Relaxed structures from a DFT study of interstitial F at the Σ5 (310)[001] symmetric tilt grain boundary in θ-CuAl2

They can include metastable forms and reference structures, such as a clean host or a free molecule. Learned potentials proposed many of the starting structures, and made any amorphous part.

A periodic cell (Al112Cu56F), relaxed in r2SCAN with the first 28 atoms held:
169
Lattice="9.5995 0 0 -2.3999 9.4891 0 0 0 26.7024" pbc="T T T"
Cu 1.197 1.057 0
Cu 3.603 1.057 0
Cu 5.996 1.057 0
Cu 8.403 1.057 0
Al 0 3.394 0
Al 4.8 3.394 0
Al 2.4 5.23 0
Al 7.2 5.23 0
Al 0 6.384 0
Al 4.8 6.384 0
Al 2.4 8.301 0
Al 7.2 8.301 0
Al 0 8.804 1.514
Al 4.8 8.804 1.514
Al 2.4 2.554 1.641
Al 7.2 2.554 1.641
Cu -1.173 4.744 1.987
Cu 1.174 4.744 1.987
Cu 3.627 4.744 1.987
Cu 5.973 4.744 1.987
Cu -1.173 4.744 24.716
Cu 1.174 4.744 24.716
Cu 3.627 4.744 24.716
Cu 5.973 4.744 24.716
Al 2.4 2.554 25.062
Al 7.2 2.554 25.062
Al 0 8.804 25.188
Al 4.8 8.804 25.188
Al 0 0.732 2.239
Al 4.8 0.735 2.239
Al 2.397 6.948 2.269
Al 7.197 6.948 2.271
Al -0.014 3.113 3.511
Al 4.792 3.113 3.508
Al -0.007 6.314 3.597
Al 4.795 6.309 3.608
Cu -1.206 8.566 3.78
Cu 1.186 8.57 3.779
Cu 3.598 8.567 3.775
Cu 5.988 8.568 3.786
Al 2.385 1.311 4.067
Al 7.195 1.311 4.071
Al 2.39 4.495 4.204
Al 7.192 4.495 4.206
Al 2.376 6.945 5.349
Al 4.786 0.613 5.43
Al 7.174 6.938 5.363
Al -0.011 0.602 5.454
Cu 1.181 2.834 5.719
Cu 3.582 2.833 5.714
Cu 5.983 2.837 5.726
Cu 8.377 2.835 5.729
Al -0.039 5.078 5.971
Al 4.778 5.083 5.986
Al -0.032 8.308 6.04
Al 4.782 8.306 6.035
Al 2.369 1.226 7.303
Al 7.172 1.206 7.296
Al 2.391 4.442 7.276
Al 7.163 4.418 7.34
Cu -1.24 6.659 7.589
Cu 1.154 6.653 7.566
Cu 3.57 6.67 7.568
Cu 5.965 6.677 7.598
Al 2.394 8.873 7.814
Al 7.174 8.907 7.874
Al -0.048 2.541 7.951
Al 4.779 2.554 7.955
Al -0.066 4.997 9.112
Al 4.777 5.036 9.107
Al 4.759 8.196 9.232
Al -0.072 8.118 9.27
Cu 3.582 0.747 9.469
Cu 1.183 0.916 9.573
Cu 5.971 0.934 9.552
Cu 8.365 0.928 9.567
Al 2.173 3.265 9.593
Al 7.194 3.222 9.707
Al 2.325 6.412 9.749
Al 7.167 6.372 9.818
F 3.393 2.813 10.875
Al -0.029 2.543 11.074
Al 7.155 8.748 11.115
Al 2.411 8.774 11.151
Al 5.124 2.465 11.272
Cu 1.175 4.822 11.327
Cu 5.981 4.774 11.369
Cu 8.335 4.75 11.402
Cu 3.552 5.103 11.379
Al -0.046 6.935 11.745
Al 4.903 7.058 11.718
Al 2.355 0.473 11.828
Al 7.209 0.682 11.891
Al 0.047 4.137 13.34
Al 0.049 1.183 13.372
Al 7.145 3.125 13.427
Al 4.707 4.324 13.358
Al 2.348 6.054 13.406
Al 7.178 6.083 13.381
Cu -1.234 8.376 13.402
Cu 1.195 8.36 13.404
Cu 3.585 8.416 13.39
Cu 5.99 8.469 13.41
Al 4.72 1.129 13.454
Al 2.412 2.985 13.873
Al 7.181 0.691 14.904
Al 2.385 0.511 14.972
Al -0.031 6.895 15.042
Al 4.787 6.931 15.026
Cu 6.008 4.729 15.336
Cu 8.358 4.707 15.329
Cu 1.194 4.728 15.386
Cu 3.562 4.75 15.419
Al 2.408 8.727 15.65
Al 7.157 8.739 15.647
Al -0.022 2.511 15.669
Al 4.798 2.537 15.685
Al 7.186 6.343 16.888
Al 2.382 6.354 16.917
Al 2.381 3.147 17.004
Al 7.185 3.173 16.991
Cu 1.186 0.893 17.193
Cu 3.587 0.895 17.199
Cu 5.992 0.907 17.181
Cu 8.378 0.91 17.179
Al -0.009 8.155 17.467
Al 4.787 8.162 17.466
Al -0.025 4.975 17.591
Al 4.796 4.976 17.603
Al -0.008 2.537 18.758
Al 4.797 2.536 18.757
Al 7.182 8.866 18.85
Al 2.389 8.867 18.854
Cu -1.209 6.637 19.109
Cu 1.187 6.633 19.119
Cu 3.591 6.639 19.122
Cu 5.988 6.635 19.106
Al 2.393 1.178 19.444
Al 7.194 1.184 19.436
Al 2.395 4.396 19.374
Al 7.194 4.395 19.372
Al -0.01 5.061 20.723
Al 4.796 5.063 20.722
Al -0.005 8.27 20.67
Al 4.797 8.274 20.664
Cu 1.201 2.822 20.985
Cu 3.599 2.819 20.984
Cu 6.001 2.821 20.989
Cu 8.397 2.82 20.985
Al 0.002 0.587 21.254
Al 4.802 0.588 21.258
Al 2.396 6.929 21.346
Al 7.19 6.923 21.341
Al 2.403 4.488 22.495
Al 7.202 4.488 22.496
Al 2.399 1.296 22.634
Al 7.202 1.297 22.638
Cu -1.194 8.556 22.923
Cu 1.197 8.556 22.928
Cu 3.607 8.557 22.923
Cu 5.997 8.556 22.924
Al 0.002 6.3 23.092
Al 4.805 6.301 23.094
Al -0.001 3.113 23.195
Al 4.8 3.112 23.198
Al 2.402 6.942 24.435
Al 7.202 6.943 24.435
Al 0.002 0.726 24.462
Al 4.804 0.723 24.462

A periodic cell (Al112Cu56F), relaxed in r2SCAN with the first 28 atoms held:
169
Lattice="9.5995 0 0 -2.3999 9.4891 0 0 0 26.7024" pbc="T T T"
Cu 1.197 1.057 0
Cu 3.603 1.057 0
Cu 5.996 1.057 0
Cu 8.403 1.057 0
Al 0 3.394 0
Al 4.8 3.394 0
Al 2.4 5.23 0
Al 7.2 5.23 0
Al 0 6.384 0
Al 4.8 6.384 0
Al 2.4 8.301 0
Al 7.2 8.301 0
Al 0 8.804 1.514
Al 4.8 8.804 1.514
Al 2.4 2.554 1.641
Al 7.2 2.554 1.641
Cu -1.173 4.744 1.987
Cu 1.174 4.744 1.987
Cu 3.627 4.744 1.987
Cu 5.973 4.744 1.987
Cu -1.173 4.744 24.716
Cu 1.174 4.744 24.716
Cu 3.627 4.744 24.716
Cu 5.973 4.744 24.716
Al 2.4 2.554 25.062
Al 7.2 2.554 25.062
Al 0 8.804 25.188
Al 4.8 8.804 25.188
Al 0.001 0.734 2.241
Al 4.801 0.733 2.244
Al 2.398 6.952 2.272
Al 7.201 6.951 2.274
Al -0.006 3.118 3.518
Al 4.794 3.12 3.52
Al -0.002 6.311 3.611
Al 4.798 6.312 3.61
Cu -1.197 8.572 3.788
Cu 1.192 8.571 3.789
Cu 3.599 8.568 3.786
Cu 5.992 8.573 3.784
Al 2.397 1.317 4.077
Al 7.195 1.314 4.077
Al 2.395 4.503 4.216
Al 7.197 4.511 4.213
Al 2.383 6.942 5.373
Al 7.186 6.949 5.368
Al -0.008 0.602 5.462
Al 4.792 0.607 5.459
Cu 1.191 2.839 5.734
Cu 3.586 2.837 5.737
Cu 5.99 2.845 5.727
Cu 8.388 2.843 5.727
Al -0.01 5.088 5.997
Al 4.774 5.088 5.992
Al 4.785 8.295 6.039
Al -0.014 8.308 6.051
Al 2.378 1.216 7.313
Al 7.18 1.21 7.272
Al 2.381 4.421 7.349
Al 7.18 4.429 7.328
Cu -1.223 6.673 7.602
Cu 1.174 6.672 7.61
Cu 3.573 6.671 7.606
Cu 5.972 6.667 7.595
Al 2.363 8.909 7.88
Al 7.183 8.904 7.89
Al -0.018 2.567 7.964
Al 4.778 2.568 7.961
Al -0.021 5.01 9.118
Al 4.758 5.014 9.131
Al 4.768 8.199 9.238
Al -0.031 8.194 9.256
Cu 5.98 0.935 9.516
Cu 8.363 0.94 9.517
Cu 1.168 0.962 9.592
Cu 3.567 0.957 9.587
Al 2.37 3.212 9.739
Al 7.171 3.213 9.697
Al 2.38 6.392 9.829
Al 7.161 6.404 9.801
Al 4.843 2.567 11.021
Al -0.122 2.558 11.098
Al 2.395 8.777 11.101
Al 7.144 8.768 11.099
Cu 1.191 4.761 11.346
Cu 5.997 4.79 11.34
Cu 8.328 4.783 11.311
Cu 3.56 4.762 11.396
Al 2.363 0.465 11.737
Al -0.024 6.961 11.688
Al 4.772 6.961 11.663
Al 7.191 0.635 11.766
F 2.366 1.906 12.965
Al 2.337 3.632 13.314
Al 4.879 4.079 13.331
Al -0.096 4.466 13.334
Al 7.141 6.085 13.347
Al 2.366 6.276 13.339
Al -0.199 1.119 13.37
Al 5.001 1.189 13.353
Al 7.287 3.057 13.399
Cu -1.248 8.422 13.357
Cu 3.594 8.427 13.357
Cu 5.97 8.368 13.357
Cu 1.187 8.489 13.358
Al 7.185 0.621 14.945
Al -0.026 6.911 15.009
Al 4.77 6.918 15.028
Al 2.349 0.259 15.1
Cu 1.198 4.712 15.325
Cu 3.556 4.706 15.273
Cu 5.993 4.732 15.338
Cu 8.334 4.736 15.368
Al -0.067 2.519 15.6
Al 2.433 8.71 15.63
Al 7.091 8.695 15.64
Al 4.802 2.516 15.657
Al 2.387 6.327 16.867
Al 7.152 6.332 16.903
Al 2.369 3.168 16.959
Al 7.169 3.174 16.989
Cu 1.158 0.919 17.158
Cu 3.571 0.914 17.155
Cu 5.975 0.905 17.186
Cu 8.362 0.914 17.185
Al -0.031 8.15 17.465
Al 4.772 8.164 17.465
Al -0.022 4.973 17.569
Al 4.76 4.971 17.556
Al -0.021 2.544 18.742
Al 4.777 2.542 18.743
Al 2.368 8.868 18.837
Al 7.166 8.866 18.832
Cu -1.226 6.639 19.099
Cu 1.175 6.633 19.084
Cu 3.575 6.628 19.093
Cu 5.968 6.627 19.11
Al 2.382 4.387 19.348
Al 2.376 1.183 19.415
Al 7.179 1.182 19.432
Al 7.18 4.396 19.368
Al -0.016 5.066 20.709
Al 4.773 5.061 20.715
Al -0.013 8.272 20.655
Al 4.786 8.268 20.659
Cu 1.189 2.821 20.97
Cu 3.586 2.814 20.968
Cu 5.989 2.822 20.978
Cu 8.385 2.821 20.976
Al -0.009 0.586 21.245
Al 4.793 0.585 21.243
Al 2.381 6.923 21.327
Al 7.181 6.928 21.335
Al 2.397 4.488 22.486
Al 7.196 4.492 22.491
Al 2.392 1.3 22.629
Al 7.189 1.299 22.63
Cu -1.199 8.557 22.916
Cu 1.191 8.556 22.918
Cu 3.599 8.554 22.914
Cu 5.991 8.559 22.921
Al 0 6.299 23.084
Al 4.799 6.3 23.087
Al -0.005 3.114 23.187
Al 4.795 3.116 23.187
Al 2.397 6.945 24.433
Al 7.198 6.944 24.431
Al 0.001 0.725 24.46
Al 4.801 0.723 24.457

A slab (Al112Cu56F), relaxed in r2SCAN with the first 28 atoms held:
169
Lattice="9.5995 0 0 -2.3999 9.4891 0 0 0 38.23" pbc="T T F"
Cu -1.171 4.779 16.171
Cu 1.175 4.779 16.171
Cu 3.628 4.779 16.171
Cu 5.974 4.779 16.171
Al 2.402 2.585 16.505
Al 7.201 2.585 16.505
Al 0.002 8.845 16.641
Al 4.801 8.845 16.641
Al 0.002 6.408 18.136
Al 4.801 6.408 18.136
Cu 1.198 1.093 18.152
Cu 3.605 1.093 18.152
Cu 5.998 1.093 18.152
Cu 8.405 1.093 18.152
Al 0.002 3.423 18.158
Al 4.801 3.423 18.158
Al 2.402 5.254 18.166
Al 7.201 5.254 18.166
Al 2.402 8.339 18.163
Al 7.201 8.339 18.163
Al 0.002 8.835 19.67
Al 4.801 8.835 19.67
Al 2.402 2.576 19.808
Al 7.201 2.576 19.808
Cu -1.171 4.767 20.154
Cu 1.176 4.767 20.154
Cu 3.628 4.767 20.154
Cu 5.975 4.767 20.154
Al 2.41 0.142 6.519
Al 7.21 0.141 6.52
Al 0.007 6.916 6.59
Al 4.806 6.915 6.591
Cu -1.18 4.748 6.793
Cu 1.2 4.749 6.79
Cu 3.62 4.748 6.793
Cu 6 4.749 6.791
Al 2.411 8.762 7.14
Al 7.212 8.762 7.14
Al 0.01 2.616 7.184
Al 4.809 2.616 7.185
Al 2.408 3.214 8.349
Al 7.208 3.213 8.348
Al 2.411 6.341 8.288
Al 7.211 6.342 8.288
Cu 1.213 0.978 8.629
Cu 3.603 0.978 8.629
Cu 6.013 0.978 8.63
Cu 8.403 0.978 8.629
Al 0.015 5.064 9.023
Al 4.815 5.064 9.023
Al 0.01 8.247 8.977
Al 4.81 8.247 8.978
Al 0.003 2.603 10.167
Al 4.803 2.603 10.168
Al 2.41 8.93 10.277
Al 7.21 8.929 10.277
Cu -1.191 6.697 10.547
Cu 1.216 6.697 10.548
Cu 3.609 6.697 10.547
Cu 6.016 6.697 10.548
Al 2.41 4.45 10.76
Al 7.211 4.45 10.759
Al 2.405 1.225 10.882
Al 7.205 1.225 10.882
Al 0.006 5.127 12.144
Al 4.806 5.127 12.144
Al 0.008 8.322 12.116
Al 4.808 8.323 12.115
Cu 1.205 2.885 12.401
Cu 3.601 2.885 12.405
Cu 6.005 2.885 12.401
Cu 8.401 2.885 12.404
Al 0.004 0.637 12.69
Al 4.803 0.637 12.689
Al 2.411 6.974 12.778
Al 7.211 6.974 12.778
Al 2.399 4.54 13.943
Al 7.199 4.54 13.943
Al 2.402 1.35 14.065
Al 7.202 1.35 14.065
Cu -1.194 8.601 14.371
Cu 1.201 8.6 14.367
Cu 3.606 8.602 14.37
Cu 6.001 8.6 14.368
Al 0.002 6.339 14.54
Al 4.802 6.339 14.54
Al 0.002 3.155 14.628
Al 4.802 3.156 14.627
Al -0.001 0.77 15.909
Al 4.8 0.77 15.908
Al 2.401 6.984 15.892
Al 7.201 6.983 15.893
Al 0 0.748 20.408
Al 4.801 0.749 20.406
Al 2.4 6.972 20.433
Al 7.199 6.973 20.436
Al 0.006 3.139 21.68
Al 4.805 3.14 21.677
Al 0.003 6.32 21.793
Al 4.802 6.32 21.789
Cu -1.194 8.58 21.957
Cu 1.199 8.58 21.956
Cu 3.607 8.582 21.951
Cu 5.999 8.582 21.964
Al 2.402 1.328 22.245
Al 7.205 1.33 22.245
Al 2.402 4.53 22.38
Al 7.201 4.533 22.382
Al 0.006 0.619 23.634
Al 4.805 0.617 23.625
Al 2.408 6.956 23.563
Al 7.206 6.953 23.57
Cu 1.207 2.863 23.901
Cu 3.604 2.863 23.89
Cu 6.007 2.864 23.894
Cu 8.404 2.865 23.894
Al 0.005 5.111 24.184
Al 4.808 5.11 24.181
Al 0.006 8.288 24.218
Al 4.8 8.302 24.219
Al 2.41 1.215 25.426
Al 7.214 1.226 25.434
Al 2.409 4.428 25.534
Al 7.206 4.425 25.543
Cu -1.187 6.67 25.825
Cu 1.207 6.665 25.817
Cu 3.607 6.675 25.799
Cu 6.007 6.678 25.815
Al 2.411 8.909 26.045
Al 0.01 2.616 26.134
Al 4.809 2.61 26.121
Al 7.219 8.915 26.054
Al 4.803 5.021 27.338
Al 0.013 5.017 27.381
Al 4.808 8.244 27.427
Al 0.026 8.208 27.483
Cu 3.615 0.968 27.642
Cu 1.224 0.972 27.667
Cu 6.024 0.995 27.659
Cu 8.409 0.988 27.681
Al 2.401 3.214 27.935
Al 7.205 3.23 27.963
Al 2.397 6.387 28.061
Al 7.208 6.364 28.052
Al 0.006 2.526 29.244
Al 4.808 2.536 29.233
Al 7.216 8.834 29.177
Al 2.462 8.851 29.175
Cu -1.193 4.736 29.617
Cu 3.593 4.757 29.551
Cu 5.974 4.775 29.615
Cu 1.219 4.755 29.682
Al 4.778 7.022 29.819
Al 2.46 0.526 29.892
Al 0.096 6.944 29.942
Al 7.208 0.759 29.964
Al 2.404 2.922 30.963
Al 7.204 6.425 30.987
Al 7.058 3.173 31.228
Al 2.59 6.293 31.319
Cu -1.158 8.486 31.424
Cu 1.294 8.475 31.449
Cu 3.628 8.601 31.387
Cu 6.037 8.557 31.38
Al 0.112 1.165 31.617
Al 4.753 1.287 31.639
Al -0.015 3.827 31.709
Al 4.633 4.113 31.761
F 3.654 5.412 32.639

A slab (Al112Cu56F), relaxed in r2SCAN with the first 28 atoms held:
169
Lattice="9.5995 0 0 -2.3999 9.4891 0 0 0 38.23" pbc="T T F"
Cu -1.171 4.779 16.171
Cu 1.175 4.779 16.171
Cu 3.628 4.779 16.171
Cu 5.974 4.779 16.171
Al 2.402 2.585 16.505
Al 7.201 2.585 16.505
Al 0.002 8.845 16.641
Al 4.801 8.845 16.641
Al 0.002 6.408 18.136
Al 4.801 6.408 18.136
Cu 1.198 1.093 18.152
Cu 3.605 1.093 18.152
Cu 5.998 1.093 18.152
Cu 8.405 1.093 18.152
Al 0.002 3.423 18.158
Al 4.801 3.423 18.158
Al 2.402 5.254 18.166
Al 7.201 5.254 18.166
Al 2.402 8.339 18.163
Al 7.201 8.339 18.163
Al 0.002 8.835 19.67
Al 4.801 8.835 19.67
Al 2.402 2.576 19.808
Al 7.201 2.576 19.808
Cu -1.171 4.767 20.154
Cu 1.176 4.767 20.154
Cu 3.628 4.767 20.154
Cu 5.975 4.767 20.154
F 2.414 1.311 5.049
Al 2.409 0.3 6.378
Al 7.208 0.106 6.521
Al 4.817 6.933 6.593
Al 0.008 7.03 6.557
Cu -1.175 4.821 6.8
Cu 1.197 4.824 6.8
Cu 3.617 4.797 6.819
Cu 6.009 4.792 6.814
Al 2.361 8.75 7.133
Al 7.26 8.751 7.133
Al 0.002 2.698 7.218
Al 4.818 2.682 7.221
Al 2.404 3.242 8.345
Al 2.392 6.377 8.325
Al 7.234 6.376 8.324
Al 7.212 3.242 8.357
Cu 1.216 0.994 8.562
Cu 3.598 0.989 8.568
Cu 6.012 0.985 8.608
Cu 8.402 0.989 8.602
Al 0.014 5.088 9.041
Al 4.818 5.082 9.045
Al 0.008 8.24 8.981
Al 4.809 8.251 8.981
Al 0.004 2.603 10.159
Al 4.802 2.597 10.164
Al 7.219 8.939 10.248
Al 2.398 8.935 10.25
Cu -1.19 6.694 10.585
Cu 1.214 6.693 10.585
Cu 3.607 6.709 10.56
Cu 6.018 6.711 10.563
Al 2.406 1.237 10.837
Al 2.411 4.449 10.762
Al 7.211 4.454 10.77
Al 7.205 1.228 10.866
Al 4.804 5.124 12.144
Al 0.009 8.343 12.105
Al 4.808 8.336 12.117
Al 0.008 5.117 12.162
Cu 1.207 2.874 12.396
Cu 3.601 2.879 12.401
Cu 6.004 2.88 12.399
Cu 8.403 2.875 12.402
Al 0.003 0.631 12.676
Al 4.805 0.634 12.678
Al 2.412 6.974 12.79
Al 7.211 6.974 12.79
Al 2.4 4.532 13.943
Al 7.2 4.532 13.943
Al 7.203 1.348 14.064
Al 2.403 1.35 14.066
Cu -1.192 8.604 14.365
Cu 1.201 8.602 14.364
Cu 3.606 8.604 14.37
Cu 6.001 8.601 14.37
Al 4.802 6.34 14.542
Al 0.004 3.156 14.624
Al 4.802 3.152 14.626
Al 0.002 6.34 14.55
Al 0.001 0.77 15.908
Al 4.798 0.771 15.908
Al 2.402 6.985 15.893
Al 7.202 6.984 15.893
Al 0.001 0.749 20.407
Al 4.8 0.749 20.407
Al 2.401 6.973 20.435
Al 7.2 6.973 20.435
Al 0.005 3.14 21.677
Al 4.804 3.14 21.677
Al 0.002 6.322 21.791
Al 4.801 6.322 21.792
Cu -1.194 8.583 21.955
Cu 1.199 8.583 21.957
Cu 3.606 8.583 21.954
Cu 5.999 8.583 21.958
Al 2.403 1.329 22.245
Al 7.203 1.329 22.244
Al 2.401 4.533 22.381
Al 7.201 4.532 22.381
Al 0.005 0.62 23.631
Al 4.805 0.619 23.632
Al 2.408 6.957 23.565
Al 7.207 6.957 23.564
Cu 1.206 2.863 23.894
Cu 3.603 2.865 23.893
Cu 6.006 2.863 23.894
Cu 8.403 2.866 23.893
Al 0.005 5.11 24.183
Al 4.804 5.111 24.184
Al 0.003 8.301 24.217
Al 4.803 8.3 24.217
Al 2.409 1.222 25.433
Al 7.209 1.222 25.433
Al 2.407 4.428 25.535
Al 7.206 4.428 25.535
Cu -1.19 6.678 25.812
Cu 1.207 6.678 25.809
Cu 3.61 6.678 25.813
Cu 6.007 6.678 25.809
Al 0.008 2.607 26.123
Al 4.807 2.607 26.124
Al 2.409 8.917 26.052
Al 7.209 8.917 26.052
Al 0.01 5.016 27.339
Al 4.81 5.016 27.339
Al 0.013 8.233 27.451
Al 4.812 8.233 27.452
Cu 1.215 0.981 27.672
Cu 3.607 0.982 27.67
Cu 6.015 0.981 27.672
Cu 8.406 0.982 27.67
Al 2.407 3.216 27.944
Al 7.207 3.216 27.943
Al 2.407 6.38 28.047
Al 7.206 6.38 28.047
Al 0.007 2.531 29.246
Al 4.807 2.531 29.246
Al 2.413 8.84 29.191
Al 7.213 8.84 29.19
Cu -1.187 4.752 29.589
Cu 1.204 4.752 29.587
Cu 3.613 4.752 29.589
Cu 6.003 4.752 29.587
Al 2.411 0.635 29.932
Al 7.21 0.635 29.933
Al 0.007 6.986 29.866
Al 4.806 6.986 29.866
Al 2.407 6.389 31.033
Al 7.206 6.39 31.031
Al 2.413 3.055 31.089
Al 7.212 3.056 31.089
Cu -1.202 8.524 31.42
Cu 1.219 8.523 31.419
Cu 3.598 8.524 31.421
Cu 6.019 8.523 31.419
Al 0.006 1.202 31.63
Al 4.806 1.202 31.63
Al 0.014 3.919 31.704
Al 4.813 3.919 31.704

A slab (Al112Cu56F), relaxed in r2SCAN with the first 28 atoms held:
169
Lattice="9.5995 0 0 -2.3999 9.4891 0 0 0 38.23" pbc="T T F"
Cu -1.171 4.779 16.171
Cu 1.175 4.779 16.171
Cu 3.628 4.779 16.171
Cu 5.974 4.779 16.171
Al 2.402 2.585 16.505
Al 7.201 2.585 16.505
Al 0.002 8.845 16.641
Al 4.801 8.845 16.641
Al 0.002 6.408 18.136
Al 4.801 6.408 18.136
Cu 1.198 1.093 18.152
Cu 3.605 1.093 18.152
Cu 5.998 1.093 18.152
Cu 8.405 1.093 18.152
Al 0.002 3.423 18.158
Al 4.801 3.423 18.158
Al 2.402 5.254 18.166
Al 7.201 5.254 18.166
Al 2.402 8.339 18.163
Al 7.201 8.339 18.163
Al 0.002 8.835 19.67
Al 4.801 8.835 19.67
Al 2.402 2.576 19.808
Al 7.201 2.576 19.808
Cu -1.171 4.767 20.154
Cu 1.176 4.767 20.154
Cu 3.628 4.767 20.154
Cu 5.975 4.767 20.154
Al 2.411 0.142 6.518
Al 7.211 0.141 6.519
Al 0.008 6.918 6.593
Al 4.809 6.917 6.592
Cu -1.178 4.75 6.794
Cu 1.202 4.751 6.793
Cu 3.621 4.75 6.796
Cu 6.002 4.75 6.792
Al 2.413 8.764 7.142
Al 7.213 8.764 7.143
Al 0.011 2.618 7.184
Al 4.811 2.619 7.185
Al 7.209 3.215 8.349
Al 2.413 6.344 8.29
Al 7.213 6.343 8.289
Al 2.409 3.215 8.35
Cu 1.214 0.98 8.629
Cu 3.604 0.98 8.628
Cu 6.014 0.98 8.629
Cu 8.404 0.98 8.629
Al 0.016 5.066 9.024
Al 4.816 5.066 9.024
Al 0.011 8.25 8.978
Al 4.81 8.248 8.978
Al 0.004 2.605 10.168
Al 4.804 2.604 10.168
Al 2.41 8.931 10.277
Al 7.21 8.932 10.277
Cu -1.19 6.698 10.548
Cu 1.217 6.699 10.549
Cu 3.61 6.698 10.549
Cu 6.016 6.699 10.549
Al 2.412 4.452 10.76
Al 7.211 4.452 10.76
Al 2.406 1.227 10.881
Al 7.207 1.227 10.882
Al 0.007 5.128 12.144
Al 4.808 5.128 12.144
Al 0.009 8.325 12.115
Al 4.808 8.324 12.117
Cu 1.206 2.886 12.4
Cu 3.602 2.886 12.405
Cu 6.005 2.886 12.401
Cu 8.402 2.887 12.405
Al 0.004 0.638 12.69
Al 4.803 0.638 12.689
Al 2.412 6.976 12.778
Al 7.211 6.976 12.779
Al 2.401 4.542 13.943
Al 7.199 4.541 13.943
Al 2.403 1.35 14.065
Al 7.202 1.351 14.064
Cu -1.194 8.602 14.37
Cu 1.201 8.6 14.368
Cu 3.606 8.602 14.37
Cu 6 8.601 14.368
Al 0.002 6.339 14.541
Al 4.802 6.339 14.541
Al 0.004 3.156 14.628
Al 4.803 3.155 14.628
Al -0.001 0.77 15.909
Al 4.799 0.77 15.909
Al 2.4 6.984 15.893
Al 7.201 6.985 15.893
Al -0.001 0.756 20.407
Al 4.804 0.754 20.404
Al 2.406 6.973 20.436
Al 7.198 6.973 20.435
Al 0.004 3.144 21.686
Al 4.801 3.143 21.684
Al 0.001 6.325 21.782
Al 4.801 6.324 21.793
Cu -1.193 8.589 21.941
Cu 1.2 8.587 21.952
Cu 3.608 8.589 21.953
Cu 5.998 8.588 21.962
Al 7.2 1.338 22.242
Al 2.402 1.334 22.253
Al 2.398 4.535 22.38
Al 7.197 4.532 22.384
Al 7.201 6.96 23.549
Al 0.006 0.623 23.633
Al 4.806 0.623 23.628
Al 2.418 6.961 23.557
Cu 1.205 2.87 23.901
Cu 3.603 2.872 23.9
Cu 6.003 2.864 23.901
Cu 8.4 2.861 23.907
Al 0.01 5.111 24.169
Al 4.806 5.115 24.183
Al 0.005 8.312 24.194
Al 4.804 8.309 24.225
Al 2.4 1.228 25.431
Al 7.203 1.229 25.46
Al 2.41 4.437 25.54
Al 7.209 4.436 25.53
Cu -1.19 6.691 25.756
Cu 1.217 6.687 25.777
Cu 3.617 6.676 25.824
Cu 6.007 6.68 25.815
Al -0.003 2.618 26.144
Al 4.806 2.609 26.14
Al 2.434 8.926 26.053
Al 7.177 8.931 26.067
Al 0.036 5.044 27.317
Al 0.006 8.303 27.299
Al 4.82 5.011 27.377
Al 4.802 8.214 27.5
Cu 1.196 1.006 27.675
Cu 3.593 0.992 27.673
Cu 6.015 0.972 27.697
Cu 8.389 0.999 27.745
Al 7.22 3.235 27.949
Al 2.405 3.238 27.952
Al 2.428 6.32 28.047
Al 7.201 6.384 28.007
Al 4.813 2.499 29.235
Al 2.374 8.794 29.168
Al 7.175 8.832 29.195
Al 0.021 2.549 29.329
Cu -1.148 4.831 29.502
Cu 6.036 4.705 29.63
Al -0.007 7.079 29.593
Cu 1.213 4.734 29.657
Cu 3.628 4.692 29.695
Al 2.362 0.603 29.921
Al 4.775 6.958 29.892
Al 7.147 0.807 30.047
Al 7.13 6.399 31.029
Al 2.433 6.323 31.128
Al 2.384 3.016 31.187
Al 7.703 3.457 31.408
Cu -1.231 8.443 31.427
Cu 1.146 8.363 31.43
Cu 3.557 8.531 31.378
Cu 5.982 8.606 31.405
Al 4.589 1.074 31.602
Al 0.078 1.239 31.713
Al 5.005 3.672 31.698
Al -0.068 5.732 31.902
F 1.281 2.444 32.553
